Relaxed structures: In0.375Ga0.625As0.75P0.25/Al0.3125Ga0.6875As on GaAs(001)

Each layer is strained to the substrate's lattice, and an alloy is one quasirandom cell.

A superlattice of the two layers (Al9As43Ga28In11P5), relaxed in r2SCAN:
96
Lattice="7.9917 0 0 0 7.9917 0 0 0 34.5845" pbc="T T T"
In 0.069 0.021 0.72
In 3.928 0.022 0.719
Ga 0.02 3.981 0.684
Ga 3.974 3.98 0.677
As 2.001 3.915 2.135
As 5.989 3.993 2.057
As 5.992 7.984 2.225
P 2.001 0.097 2.319
Ga 2.001 1.998 3.679
In 2.005 5.997 3.707
In 5.984 2.032 3.758
In 5.982 5.95 3.766
As 0.122 2.001 5.222
As 3.866 1.999 5.248
As 0.019 6.002 5.349
As 3.972 6.001 5.381
Ga 0.045 3.965 6.647
Ga 0.073 0.04 6.697
Ga 3.911 0.041 6.737
Ga 3.947 3.961 6.684
As 6.006 0.104 8.033
As 6.008 3.896 7.986
P 1.973 0.004 8.137
As 1.978 3.996 8.102
Ga 1.95 1.981 9.469
Ga 6.048 2.022 9.509
Ga 1.95 6.012 9.48
In 6.034 5.974 9.528
P 0.021 2.066 10.838
As 3.983 2.06 10.831
P 0.127 5.92 10.952
As 3.869 5.93 10.955
Ga 0.06 3.955 12.268
Ga 3.943 3.951 12.347
In 0.083 0.035 12.354
In 3.922 0.044 12.444
As 6.016 3.984 13.636
As 1.98 3.875 13.804
As 6.024 7.981 13.887
P 1.975 0.114 14.013
In 1.988 5.979 15.345
Ga 1.989 2.001 15.388
In 6.011 2.061 15.38
In 6.009 5.909 15.379
As 0.097 2.02 16.923
As 3.909 2.016 16.895
As 0.014 5.973 17.006
As 3.987 5.973 16.978
Al 0.015 0.017 18.323
Al 3.985 0.015 18.311
Al 0.025 3.979 18.36
Ga 3.967 3.977 18.35
As 2.003 0.003 19.741
As 5.992 0.024 19.709
As 5.991 3.97 19.727
As 1.998 3.991 19.782
Ga 5.992 5.995 21.107
Ga 2.003 1.989 21.167
Al 5.99 1.993 21.151
Ga 2.003 6.001 21.157
As 4.009 5.996 22.542
As 7.981 5.995 22.536
As 4.001 1.995 22.56
As 7.987 1.997 22.553
Ga 0 4.001 23.948
Ga -0.001 7.987 23.947
Ga 3.998 4.001 23.952
Ga 3.999 7.987 23.952
As 1.998 0 25.349
As 5.995 7.991 25.349
As 1.998 3.997 25.357
As 5.996 3.997 25.357
Al 1.997 1.994 26.758
Ga 5.994 1.993 26.753
Ga 1.998 5.998 26.752
Ga 5.995 5.999 26.753
As 3.998 1.983 28.163
As 7.99 1.985 28.165
As 0 6.007 28.16
As 3.998 6.01 28.158
Ga 4.005 4.001 29.536
Al 7.979 4.001 29.535
Al 4.003 7.988 29.594
Al 7.986 7.988 29.589
As 1.995 3.999 30.909
As 5.995 4.002 30.95
As 1.997 7.99 30.993
As 5.996 7.982 31.015
Ga 1.998 2.04 32.352
Al 5.992 2.024 32.375
Ga 1.999 5.953 32.357
Ga 5.992 5.962 32.413
As 3.987 2.083 33.75
As 0.007 2.086 33.752
As 0.029 5.912 33.79
As 3.967 5.914 33.788
